Relaxed structures from a DFT study of a Ga vacancy near the interface of Al2O3 on GaN(0001)

They can include metastable forms and reference structures, such as a clean host or a free molecule. Learned potentials proposed many of the starting structures, and made any amorphous part.

A periodic cell (Al52Ga74H4N75O79, charge +1), relaxed in r2SCAN:
284
Lattice="11.4785 0 0 -0.4415 11.47 0 -0.3313 -0.3754 23.6772" pbc="T T T"
N 8.742 2.48 0.121
N 2.522 4.052 0.098
N 7.873 5.53 0.077
N 0.806 10.123 0.051
N 6.545 0.192 0.242
N 0.34 1.719 0.199
N 10.956 4.822 0.157
N 4.742 6.3 0.204
N 6.98 8.576 0.184
N 3.905 9.387 0.218
N 1.671 7.109 0.307
N 10.07 7.862 0.333
N 9.167 10.905 0.313
Ga 5.17 1.514 0.669
Ga 2.164 2.234 0.698
Ga 7.36 3.767 0.684
Ga 10.474 3.037 0.771
Ga 4.314 4.496 0.766
Ga 1.223 5.287 0.836
Ga 9.584 6.042 0.844
Ga 6.556 6.774 0.797
Ga 5.677 9.848 0.838
Ga 2.549 10.665 0.752
Ga 10.983 11.367 0.808
Ga 8.306 0.753 0.856
Ga 3.469 7.6 0.857
Ga 0.351 8.427 0.887
Ga 8.702 9.097 0.923
N 5.208 1.477 2.664
N 2.117 2.257 2.671
N 10.498 3.005 2.723
N 7.408 3.761 2.692
N 4.306 4.524 2.733
N 2.556 10.677 2.723
N 8.299 0.704 2.786
N 1.215 5.335 2.8
N 9.63 6.075 2.817
N 6.52 6.811 2.764
N 3.393 7.589 2.817
N 5.66 9.867 2.782
N 10.971 11.419 2.756
N 0.375 8.457 2.851
N 8.762 9.09 2.869
Ga 3.452 0.999 3.327
Ga 0.361 1.749 3.348
Ga 5.648 3.25 3.337
Ga 6.515 0.205 3.366
Ga 8.727 2.502 3.373
Ga 2.545 4.028 3.369
Ga 10.933 4.764 3.409
Ga 7.843 5.53 3.379
Ga 4.743 6.305 3.38
Ga 6.974 8.584 3.425
Ga 3.869 9.391 3.369
Ga 9.199 10.906 3.394
Ga 1.609 7.125 3.466
Ga 10.137 7.845 3.467
Ga 0.835 10.237 3.535
N 6.53 0.175 5.315
N 3.437 0.992 5.283
N 0.363 1.715 5.301
N 8.728 2.453 5.329
N 5.638 3.251 5.3
N 2.517 4.045 5.328
N 7.848 5.541 5.334
N 4.682 6.341 5.336
N 3.811 9.384 5.319
N 9.263 10.86 5.341
N 10.912 4.693 5.356
N 7.026 8.587 5.37
N 1.363 7.144 5.52
N 10.349 7.752 5.518
Ga 5.2 1.456 5.946
Ga 4.301 4.52 5.938
Ga 2.445 10.681 5.872
Ga -0.414 11.366 5.904
Ga 8.311 0.658 5.959
Ga 2.109 2.237 5.963
Ga 10.49 2.917 5.992
Ga 7.404 3.735 5.962
Ga 1.147 5.231 6.037
Ga 9.626 5.96 6.014
Ga 6.504 6.807 5.965
Ga 3.335 7.627 5.982
Ga 8.835 9.091 6.006
Ga 5.632 9.871 5.956
N 0.282 8.122 6.057
N 0.295 8.153 7.641
N 2.494 10.587 7.832
N 8.289 0.626 7.903
N 5.163 1.417 7.886
N 2.088 2.168 7.916
N 10.504 2.89 7.945
N 7.397 3.698 7.908
N 4.299 4.486 7.875
N 9.575 5.937 7.94
N 6.519 6.787 7.9
N 3.393 7.546 7.901
N 8.76 9.048 7.925
N 5.614 9.853 7.892
N -0.505 11.314 7.866
N 1.187 5.183 7.98
Ga 3.404 0.89 8.549
Ga 8.721 2.407 8.55
Ga 5.615 3.2 8.51
Ga 4.747 6.274 8.491
Ga 1.654 6.977 8.521
Ga 10.03 7.709 8.533
Ga 6.957 8.59 8.513
Ga 3.839 9.345 8.508
Ga 0.77 9.999 8.483
Ga 9.199 10.846 8.549
Ga 6.502 0.174 8.55
Ga 0.35 1.613 8.605
Ga 2.568 3.931 8.554
Ga 10.879 4.677 8.612
Ga 7.803 5.483 8.575
N 5.614 3.221 10.433
N 4.759 6.293 10.407
N 6.971 8.642 10.437
N 3.836 9.35 10.441
N 6.475 0.225 10.492
N 3.383 0.883 10.502
N 8.728 2.413 10.483
N 2.591 3.939 10.503
N 7.79 5.503 10.528
N 1.67 6.996 10.498
N 10.067 7.714 10.482
N 0.78 9.945 10.467
N 9.213 10.853 10.486
N 0.337 1.584 10.596
N 10.86 4.697 10.569
Ga 1.212 5.181 10.995
Ga 10.467 2.875 11.149
Ga 7.378 3.682 11.052
Ga 4.364 4.529 11.075
Ga 6.488 6.846 11.074
Ga 3.466 7.566 11.06
Ga 8.766 9.076 11.058
Ga 5.611 9.902 11.056
Ga 8.271 0.625 11.174
Ga 5.124 1.486 11.162
Ga 2.111 2.17 11.183
Ga 0.322 8.194 11.226
Ga 2.511 10.569 11.163
Ga -0.513 11.215 11.248
Ga 9.519 5.986 11.269
H 8.318 0.528 12.704
O 1.118 5.012 12.826
O 6.556 7.388 12.826
O 4.751 1.918 12.942
O 7.31 3.329 12.869
O 4.777 4.768 12.911
O 3.857 7.505 12.864
O 9.074 8.928 12.882
O 5.29 10.011 12.861
O 1.829 2.422 13.014
O -0.242 10.66 13.039
O 2.526 10.81 13.039
O 10.4 2.982 13.079
O 9.021 6.121 13.12
O 0.223 7.819 13.121
Al 8.119 7.664 13.647
Al 5.601 3.287 13.746
Al 0.524 3.568 13.782
Al 5.267 8.408 13.799
Al 8.729 2.899 13.889
Al 4.033 6.071 13.9
Al 0.85 6.363 13.928
Al 4.122 10.939 13.943
Al 10.561 9.169 14.05
Al 1.12 11.095 14.268
Al 2.873 2.36 14.473
O 8.668 1.325 14.738
O -0.277 5.224 14.822
O 2.437 6.187 14.75
O 6.96 8.633 14.835
Al 9.348 5.739 14.903
O 5.567 0.47 15.005
O 4.129 3.567 14.982
O 4.229 9.445 14.964
O 5.071 6.879 15.05
O 9.657 7.625 15.081
O 0.438 0.749 15.163
O 3.099 0.693 15.156
O 6.665 2.976 15.221
O 8.979 4.024 15.175
O 0.704 9.582 15.201
O 9.441 10.242 15.18
O 1.39 3.108 15.331
Al 10.159 0.496 15.359
Al 7.048 1.174 15.591
O 7.528 5.952 15.634
Al 7.963 9.646 15.923
Al 6.499 7.33 16.112
Al 7.465 4.23 16.279
Al 4.533 0.842 16.497
Al 2.436 6.503 16.496
Al 0.646 1.979 16.621
Al -0.149 5.093 16.632
O 7.281 11.101 16.563
Al 4.339 3.96 16.709
Al 4.077 9.176 16.657
O 10.345 1.466 16.818
O 2.605 8.223 16.842
O 0.749 6.545 16.866
Al 0.975 9.071 16.872
O 9.734 5.839 16.951
Al 9.621 7.623 17.012
O 7.972 8.278 17.063
O 6.17 1.446 17.207
O 3.825 2.361 17.272
O 5.919 4.531 17.349
O 5.338 8.073 17.346
O 3.223 5.212 17.404
O 10.76 8.922 17.424
O 0.025 3.579 17.498
O 3.992 10.767 17.468
O 8.51 3.833 17.769
Al 9.57 2.468 18.017
Al 7.164 0.372 18.082
O 1.53 1.398 18.106
O 1.553 9.854 18.463
Al 9.062 5.375 18.695
O 8.512 1.197 18.758
Al 3.293 2.328 18.956
O 9.698 7.237 18.998
Al 5.08 7.698 19.062
Al 10.274 9.323 19.107
Al 1.539 -0.017 19.195
Al 5.892 4.655 19.173
O 5.917 10.813 19.266
O -0.626 11.04 19.305
Al 0.313 3.497 19.386
O 2.139 3.69 19.362
O 10.709 4.981 19.448
Al 2.934 5.336 19.376
O 4.653 6.03 19.409
O 3.752 8.829 19.438
O 8.688 10.133 19.379
Al 4.102 10.668 19.369
O 10.575 2.217 19.497
O 1.671 6.657 19.456
O 3.401 0.619 19.613
Al 9.872 0.521 19.692
O 4.808 3.297 19.671
O 7.531 5.221 19.709
Al 1.945 8.46 19.654
Al -0.201 6.687 19.826
Al 7.118 9.704 19.889
O 6.497 8.112 19.958
O 0.11 8.523 20.087
O 1.584 -0.266 21.14
O 0.534 3.651 21.327
O 3.051 5.165 21.313
O 3.981 10.639 21.344
O 9.329 0.65 21.429
O 6.731 2.116 21.357
O 2.039 8.66 21.484
O 3.406 2.315 21.571
Al 5.237 2.973 21.552
O 8.966 3.883 21.603
O 5.806 4.803 21.567
O 10.788 6.339 21.575
Al 3.168 0.482 21.673
Al 7.604 5.155 21.652
O 7.248 9.776 21.661
O 8.033 6.941 21.753
O 4.837 7.666 21.777
O 10.038 9.281 21.776
Al 0.479 9.61 21.77
Al 8.348 2.155 21.907
Al 2.235 3.675 21.875
Al 10.611 4.545 21.942
Al 6.639 8.087 21.91
Al 4.476 5.923 22.013
Al 3.663 9.022 22.029
Al 9.642 7.547 22.175
Al 8.773 10.495 22.163
H 6.25 -0.22 22.898
H -0.015 1.317 22.855
H 1.324 6.771 22.964
N 3.097 0.545 23.66
N 5.264 2.899 23.666

A periodic cell (Al52Ga74H4N75O79, charge +1, net moment 2 μB), relaxed in r2SCAN:
284
Lattice="11.4785 0 0 -0.4415 11.47 0 -0.3313 -0.3754 23.6772" pbc="T T T"
N 7.857 5.498 0.035
N 0.794 10.089 0.034
N 8.738 2.46 0.106
N 2.526 4.005 0.072
N 10.95 4.785 0.109
N 6.961 8.555 0.147
N 6.538 0.175 0.228
N 0.336 1.692 0.18
N 4.75 6.264 0.164
N 1.684 7.063 0.25
N 3.908 9.367 0.178
N 10.044 7.834 0.294
N 9.151 10.893 0.275
Ga 5.159 1.487 0.663
Ga 2.159 2.196 0.69
Ga 7.351 3.738 0.665
Ga 4.311 4.469 0.742
Ga 2.551 10.63 0.723
Ga 8.297 0.736 0.841
Ga 10.472 3.01 0.756
Ga 1.22 5.237 0.779
Ga 9.573 5.997 0.783
Ga 6.555 6.751 0.764
Ga 3.488 7.576 0.799
Ga 0.342 8.359 0.811
Ga 5.67 9.831 0.816
Ga 10.961 11.344 0.774
Ga 8.678 9.091 0.868
N 5.185 1.445 2.66
N 2.11 2.202 2.668
N 10.5 2.972 2.715
N 7.394 3.73 2.672
N 4.303 4.494 2.712
N 1.222 5.26 2.727
N 9.612 6.008 2.737
N 6.531 6.79 2.731
N 3.441 7.568 2.741
N 2.549 10.625 2.691
N 10.947 11.379 2.721
N 8.287 0.694 2.773
N 0.355 8.331 2.773
N 8.721 9.098 2.794
N 5.65 9.858 2.759
Ga 3.434 0.939 3.329
Ga 0.351 1.698 3.346
Ga 5.638 3.218 3.323
Ga 2.546 3.977 3.349
Ga 7.839 5.497 3.349
Ga 4.763 6.275 3.347
Ga 1.675 7.042 3.344
Ga 10.056 7.801 3.335
Ga 0.798 10.119 3.347
Ga 6.507 0.189 3.359
Ga 8.724 2.487 3.361
Ga 10.94 4.747 3.373
Ga 6.957 8.571 3.395
Ga 3.872 9.361 3.356
Ga 9.177 10.889 3.385
N 6.516 0.185 5.314
N 3.431 0.944 5.297
N 0.344 1.696 5.313
N 8.736 2.469 5.323
N 5.639 3.227 5.289
N 2.538 3.976 5.316
N 10.938 4.737 5.337
N 7.84 5.507 5.308
N 4.764 6.289 5.308
N 1.823 6.882 5.267
N 9.84 7.737 5.259
N 6.963 8.589 5.345
N 3.874 9.359 5.318
N 0.842 10.34 5.262
N 9.177 10.887 5.341
Ga 5.193 1.454 5.95
Ga 4.313 4.499 5.926
Ga 11.349 -0.062 6.018
Ga 8.278 0.688 5.964
Ga 2.102 2.192 5.976
Ga 10.496 2.955 5.984
Ga 7.399 3.728 5.954
Ga 1.201 5.216 6.015
Ga 9.604 5.972 5.988
Ga 6.538 6.795 5.952
Ga 3.469 7.589 5.974
Ga 8.725 9.128 5.997
Ga 5.64 9.88 5.963
Ga 2.593 10.636 5.995
N 8.292 0.666 7.916
N 5.176 1.45 7.894
N 2.094 2.194 7.935
N 10.515 2.951 7.943
N 7.413 3.734 7.902
N 4.312 4.51 7.869
N 9.604 6.008 7.924
N 6.545 6.812 7.895
N 3.434 7.574 7.907
N 8.758 9.095 7.931
N 5.628 9.882 7.907
N 2.541 10.629 7.929
N -0.083 -0.09 7.956
N 1.213 5.248 7.968
N 0.346 8.308 8.204
Ga 5.634 3.232 8.511
Ga 4.777 6.292 8.498
Ga 6.967 8.615 8.527
Ga 6.51 0.204 8.565
Ga 3.429 0.938 8.594
Ga 0.346 1.677 8.642
Ga 8.734 2.448 8.552
Ga 2.578 3.966 8.553
Ga 10.901 4.741 8.603
Ga 7.833 5.517 8.569
Ga 1.715 7.017 8.597
Ga 10.013 7.771 8.6
Ga 3.867 9.363 8.56
Ga 0.802 10.133 8.628
Ga 9.188 10.882 8.601
N 5.631 3.252 10.433
N 4.784 6.319 10.414
N 6.485 0.25 10.508
N 3.399 0.922 10.542
N 8.74 2.449 10.485
N 2.603 3.97 10.507
N 7.815 5.53 10.525
N 6.987 8.665 10.453
N 3.854 9.373 10.49
N 9.215 10.886 10.538
N 0.345 1.634 10.63
N 10.876 4.74 10.567
N 1.707 7.018 10.576
N 10.06 7.748 10.552
N 0.802 10.024 10.589
Ga 1.227 5.205 11.021
Ga 7.391 3.715 11.058
Ga 4.379 4.555 11.078
Ga 6.513 6.866 11.084
Ga 3.498 7.585 11.103
Ga 8.766 9.113 11.11
Ga 5.634 9.924 11.074
Ga 8.274 0.67 11.192
Ga 5.145 1.522 11.179
Ga 2.125 2.208 11.214
Ga 10.473 2.924 11.159
Ga 2.544 10.611 11.222
Ga 9.533 6.011 11.295
Ga 0.34 8.232 11.261
Ga -0.516 11.275 11.316
H 8.305 0.606 12.723
O 1.107 5.027 12.846
O 6.591 7.389 12.841
O 4.779 1.948 12.947
O 7.318 3.365 12.877
O 4.782 4.785 12.914
O 3.89 7.51 12.897
O 9.08 8.961 12.929
O 5.338 10.002 12.884
O 1.834 2.45 13.045
O 10.395 3.003 13.088
O 9.037 6.128 13.141
O -0.244 10.71 13.099
O 2.559 10.833 13.096
O 0.229 7.85 13.16
Al 8.147 7.672 13.679
Al 5.605 3.313 13.75
Al 0.511 3.59 13.802
Al 5.303 8.389 13.819
Al 8.726 2.905 13.896
Al 4.037 6.067 13.925
Al 0.844 6.38 13.946
Al 4.166 10.9 13.95
Al 10.574 9.201 14.084
Al 1.137 11.139 14.318
Al 2.853 2.399 14.52
O 8.657 1.331 14.752
O -0.282 5.231 14.833
O 2.435 6.2 14.761
Al 9.347 5.735 14.925
O 6.969 8.626 14.859
O 5.54 0.479 15.011
O 4.122 3.607 14.991
O 4.256 9.426 14.978
O 5.088 6.86 15.068
O 9.652 7.627 15.104
O 3.053 0.74 15.213
O 0.424 0.782 15.186
O 6.656 2.982 15.226
O 8.978 4.019 15.191
O 0.712 9.617 15.231
O 9.444 10.25 15.222
Al 10.149 0.507 15.377
O 1.37 3.143 15.358
Al 7.029 1.178 15.595
O 7.536 5.95 15.654
Al 7.961 9.647 15.949
Al 6.505 7.323 16.135
Al 7.46 4.228 16.291
Al 4.505 0.848 16.502
Al 2.431 6.505 16.506
Al 0.631 1.988 16.64
Al -0.145 5.086 16.639
O 7.255 11.1 16.565
Al 4.339 3.971 16.723
Al 4.078 9.169 16.669
O 10.328 1.467 16.84
O 0.746 6.539 16.876
O 2.6 8.225 16.851
Al 0.976 9.082 16.889
O 9.737 5.831 16.965
Al 9.62 7.616 17.027
O 7.971 8.277 17.088
O 6.148 1.45 17.209
O 3.81 2.374 17.272
O 5.917 4.534 17.363
O 3.219 5.218 17.414
O 5.332 8.063 17.355
O 10.763 8.911 17.436
O 0.018 3.578 17.512
O 3.98 10.763 17.465
O 8.499 3.829 17.776
Al 9.545 2.463 18.032
Al 7.14 0.374 18.083
O 1.514 1.405 18.124
O 1.553 9.855 18.472
Al 9.057 5.367 18.701
O 8.489 1.191 18.764
Al 3.287 2.321 18.959
O 9.695 7.226 19.007
Al 5.07 7.681 19.067
Al 10.269 9.315 19.116
Al 1.532 -0.02 19.203
Al 5.887 4.641 19.191
O 5.905 10.799 19.256
O -0.631 11.031 19.306
Al 0.31 3.474 19.383
O 2.135 3.682 19.359
Al 2.922 5.326 19.373
O 4.643 6.014 19.422
O 3.746 8.818 19.433
O 8.681 10.128 19.365
Al 4.091 10.659 19.362
O 10.559 2.206 19.498
O 10.699 4.963 19.465
O 1.665 6.647 19.452
O 3.392 0.607 19.603
Al 1.941 8.45 19.648
Al 9.862 0.509 19.68
O 4.804 3.273 19.663
O 7.527 5.215 19.704
Al -0.2 6.674 19.822
O 6.499 8.094 19.938
Al 7.11 9.689 19.864
O 0.11 8.512 20.082
O 1.578 -0.279 21.137
O 6.724 2.08 21.344
O 0.532 3.618 21.311
O 3.036 5.145 21.303
O 3.979 10.627 21.327
O 9.323 0.636 21.413
Al 5.234 2.939 21.54
O 5.801 4.769 21.531
O 2.037 8.649 21.472
O 3.405 2.289 21.553
O 8.953 3.858 21.576
Al 7.596 5.132 21.639
O 10.787 6.325 21.564
O 7.234 9.76 21.637
Al 3.164 0.462 21.667
O 8.02 6.92 21.729
O 4.829 7.641 21.742
O 10.023 9.265 21.745
Al 0.473 9.592 21.755
Al 8.341 2.134 21.892
Al 2.233 3.644 21.854
Al 10.602 4.52 21.897
Al 6.629 8.069 21.881
Al 4.476 5.896 21.975
Al 3.665 9.005 21.997
Al 9.626 7.529 22.14
Al 8.758 10.481 22.131
H -0.015 1.302 22.836
H 6.242 -0.23 22.883
H 1.348 6.717 22.906
N 3.092 0.515 23.646
N 5.258 2.867 23.65

A periodic cell (Al52Ga74H4N75O79, charge -1, net moment 2 μB), relaxed in r2SCAN:
284
Lattice="11.4785 0 0 -0.4415 11.47 0 -0.3313 -0.3754 23.6772" pbc="T T T"
N 7.863 5.502 0.034
N 0.796 10.095 0.021
N 8.743 2.463 0.108
N 2.529 4.009 0.081
N 10.956 4.789 0.116
N 6.964 8.558 0.144
N 6.541 0.179 0.229
N 0.339 1.696 0.18
N 4.753 6.269 0.166
N 1.688 7.066 0.241
N 3.912 9.37 0.179
N 10.048 7.839 0.282
N 9.153 10.895 0.271
Ga 5.16 1.489 0.68
Ga 2.159 2.196 0.711
Ga 7.357 3.743 0.68
Ga 2.549 10.633 0.742
Ga 10.478 3.012 0.774
Ga 4.313 4.474 0.76
Ga 1.225 5.247 0.8
Ga 9.58 6.008 0.8
Ga 6.559 6.756 0.778
Ga 3.486 7.581 0.815
Ga 0.348 8.367 0.824
Ga 5.672 9.834 0.83
Ga 10.967 11.345 0.792
Ga 8.303 0.737 0.853
Ga 8.686 9.091 0.88
N 5.187 1.451 2.663
N 2.113 2.206 2.674
N 10.503 2.978 2.72
N 7.397 3.738 2.675
N 4.306 4.499 2.717
N 1.226 5.268 2.733
N 9.617 6.019 2.742
N 6.535 6.795 2.734
N 3.442 7.573 2.743
N 2.552 10.628 2.686
N 10.947 11.384 2.716
N 8.289 0.7 2.776
N 0.361 8.342 2.753
N 8.727 9.101 2.795
N 5.655 9.862 2.762
Ga 5.639 3.223 3.341
Ga 6.509 0.193 3.373
Ga 3.43 0.933 3.355
Ga 0.353 1.692 3.371
Ga 8.729 2.491 3.375
Ga 2.544 3.982 3.369
Ga 10.944 4.755 3.391
Ga 7.847 5.508 3.368
Ga 4.761 6.286 3.367
Ga 1.666 7.064 3.376
Ga 10.081 7.818 3.367
Ga 6.966 8.579 3.414
Ga 3.868 9.368 3.373
Ga 0.8 10.128 3.435
Ga 9.188 10.892 3.4
N 6.522 0.191 5.32
N 3.446 0.948 5.306
N 0.335 1.71 5.321
N 8.735 2.476 5.329
N 5.644 3.234 5.298
N 2.539 3.977 5.325
N 10.937 4.745 5.344
N 7.847 5.512 5.318
N 4.769 6.297 5.318
N 1.815 6.891 5.273
N 9.855 7.748 5.269
N 3.876 9.366 5.32
N 0.815 10.223 5.286
N 9.182 10.895 5.344
N 6.967 8.6 5.355
Ga 4.31 4.506 5.93
Ga 8.293 0.686 5.967
Ga 5.186 1.453 5.954
Ga 2.101 2.181 5.97
Ga 10.507 2.957 5.987
Ga 7.402 3.737 5.961
Ga 1.204 5.241 6.019
Ga 9.618 5.998 6
Ga 6.54 6.804 5.958
Ga 3.441 7.599 5.976
Ga 8.753 9.129 6.003
Ga 5.63 9.882 5.966
Ga 2.505 10.61 5.967
Ga -0.501 11.347 5.984
N -0.08 -0.096 7.948
N 8.29 0.668 7.921
N 5.175 1.45 7.903
N 2.096 2.192 7.936
N 7.409 3.736 7.911
N 4.312 4.509 7.876
N 9.599 6.007 7.934
N 6.541 6.812 7.902
N 3.43 7.571 7.912
N 8.757 9.092 7.938
N 5.628 9.882 7.914
N 2.534 10.626 7.923
N 10.514 2.95 7.95
N 1.215 5.241 7.974
N 0.336 8.284 8.069
Ga 8.735 2.449 8.547
Ga 5.63 3.231 8.51
Ga 2.57 3.968 8.544
Ga 4.764 6.3 8.492
Ga 6.976 8.617 8.52
Ga 3.852 9.365 8.543
Ga 6.509 0.202 8.559
Ga 3.417 0.918 8.579
Ga 0.348 1.656 8.622
Ga 10.903 4.745 8.593
Ga 7.839 5.526 8.566
Ga 1.652 7.067 8.555
Ga 10.089 7.789 8.571
Ga 0.777 10.039 8.561
Ga 9.201 10.878 8.581
N 5.627 3.251 10.44
N 4.781 6.318 10.418
N 6.483 0.25 10.511
N 3.398 0.922 10.542
N 8.736 2.45 10.488
N 2.6 3.966 10.51
N 7.808 5.527 10.53
N 6.982 8.664 10.454
N 3.851 9.373 10.489
N 9.212 10.885 10.532
N 0.342 1.634 10.627
N 10.874 4.739 10.568
N 1.709 7.012 10.583
N 10.044 7.742 10.558
N 0.801 10.027 10.58
Ga 1.227 5.212 11.006
Ga 10.474 2.924 11.14
Ga 7.388 3.715 11.053
Ga 4.372 4.557 11.069
Ga 6.508 6.868 11.071
Ga 3.483 7.583 11.089
Ga 8.771 9.105 11.091
Ga 5.627 9.921 11.059
Ga 8.278 0.664 11.181
Ga 5.138 1.519 11.173
Ga 2.119 2.206 11.198
Ga 0.336 8.233 11.208
Ga 2.527 10.608 11.202
Ga 9.53 6.019 11.277
Ga -0.508 11.264 11.288
H 8.304 0.621 12.716
O 1.104 5.019 12.843
O 6.582 7.38 12.84
O 7.314 3.372 12.883
O 4.766 4.782 12.919
O 3.886 7.512 12.896
O 9.064 8.973 12.931
O 5.344 9.996 12.882
O 4.781 1.945 12.955
O 1.833 2.446 13.045
O 10.394 2.999 13.088
O 9.024 6.127 13.145
O -0.255 10.718 13.1
O 2.561 10.844 13.099
O 0.215 7.859 13.162
Al 5.602 3.317 13.744
Al 8.141 7.673 13.66
Al 0.512 3.583 13.787
Al 5.297 8.38 13.804
Al 8.729 2.903 13.884
Al 4.021 6.07 13.919
Al 0.831 6.383 13.923
Al 4.172 10.888 13.934
Al 10.572 9.204 14.052
Al 1.131 11.147 14.297
Al 2.85 2.405 14.517
O 8.649 1.334 14.757
O -0.295 5.244 14.83
O 2.417 6.207 14.761
Al 9.336 5.736 14.915
O 6.963 8.617 14.859
O 5.529 0.469 15.013
O 4.116 3.607 15
O 4.251 9.418 14.975
O 5.077 6.852 15.071
O 9.642 7.623 15.109
O 0.416 0.794 15.166
O 3.037 0.761 15.234
O 6.641 2.98 15.234
O 8.974 4.015 15.189
O 0.72 9.64 15.236
O 9.445 10.244 15.222
Al 10.145 0.5 15.361
O 1.36 3.153 15.361
Al 7.017 1.175 15.589
O 7.525 5.939 15.665
Al 7.961 9.639 15.942
Al 6.497 7.317 16.127
Al 7.459 4.219 16.294
Al 4.491 0.846 16.499
Al 2.414 6.494 16.509
Al 0.626 1.971 16.626
Al -0.164 5.06 16.628
O 7.249 11.091 16.556
Al 4.344 3.969 16.727
Al 4.067 9.159 16.662
O 10.326 1.43 16.841
O 0.747 6.479 16.929
O 2.58 8.22 16.851
Al 0.978 9.121 16.891
O 9.728 5.827 16.967
Al 9.622 7.614 17.017
O 7.97 8.275 17.089
O 6.143 1.44 17.208
O 3.816 2.376 17.29
O 5.922 4.524 17.376
O 3.233 5.223 17.415
O 5.326 8.059 17.351
O 10.773 8.903 17.438
O -0.028 3.547 17.505
O 3.973 10.756 17.459
O 8.503 3.819 17.777
Al 9.57 2.463 18.021
Al 7.147 0.37 18.075
O 1.499 1.392 18.112
O 1.559 9.867 18.477
Al 9.061 5.363 18.697
O 8.494 1.194 18.754
Al 3.313 2.332 18.981
O 9.698 7.231 19.008
Al 5.07 7.681 19.065
Al 10.264 9.301 19.121
Al 1.527 -0.012 19.207
Al 5.894 4.643 19.204
O 5.904 10.8 19.249
O 2.134 3.683 19.338
O 8.674 10.126 19.344
O -0.634 11.02 19.314
Al 0.311 3.471 19.383
O 10.709 4.963 19.446
Al 2.928 5.325 19.373
O 4.648 6.015 19.421
O 3.746 8.818 19.42
Al 4.088 10.66 19.357
O 10.564 2.198 19.505
O 1.679 6.647 19.468
O 3.395 0.612 19.596
Al 1.944 8.453 19.649
Al 9.858 0.505 19.675
O 4.812 3.277 19.676
O 7.537 5.214 19.706
Al -0.192 6.67 19.812
O 6.499 8.095 19.933
Al 7.109 9.689 19.86
O 0.118 8.506 20.076
O 1.58 -0.27 21.133
O 6.732 2.091 21.341
O 0.54 3.628 21.307
O 3.047 5.135 21.301
O 3.977 10.629 21.319
O 9.316 0.633 21.406
O 3.402 2.292 21.544
O 5.807 4.778 21.528
O 2.042 8.661 21.466
Al 5.241 2.946 21.566
O 8.963 3.86 21.576
O 10.785 6.321 21.552
O 7.236 9.762 21.629
Al 3.164 0.464 21.681
Al 7.604 5.136 21.655
O 8.022 6.925 21.721
O 4.828 7.645 21.735
O 10.02 9.267 21.723
Al 0.476 9.6 21.762
Al 8.347 2.137 21.901
Al 2.235 3.647 21.876
Al 10.609 4.522 21.916
Al 6.631 8.072 21.889
Al 4.478 5.899 21.986
Al 3.667 9.01 22.008
Al 9.63 7.53 22.137
Al 8.759 10.482 22.137
H -0.009 1.307 22.837
H 6.244 -0.225 22.886
H 1.355 6.716 22.898
N 3.095 0.519 23.645
N 5.261 2.872 23.647
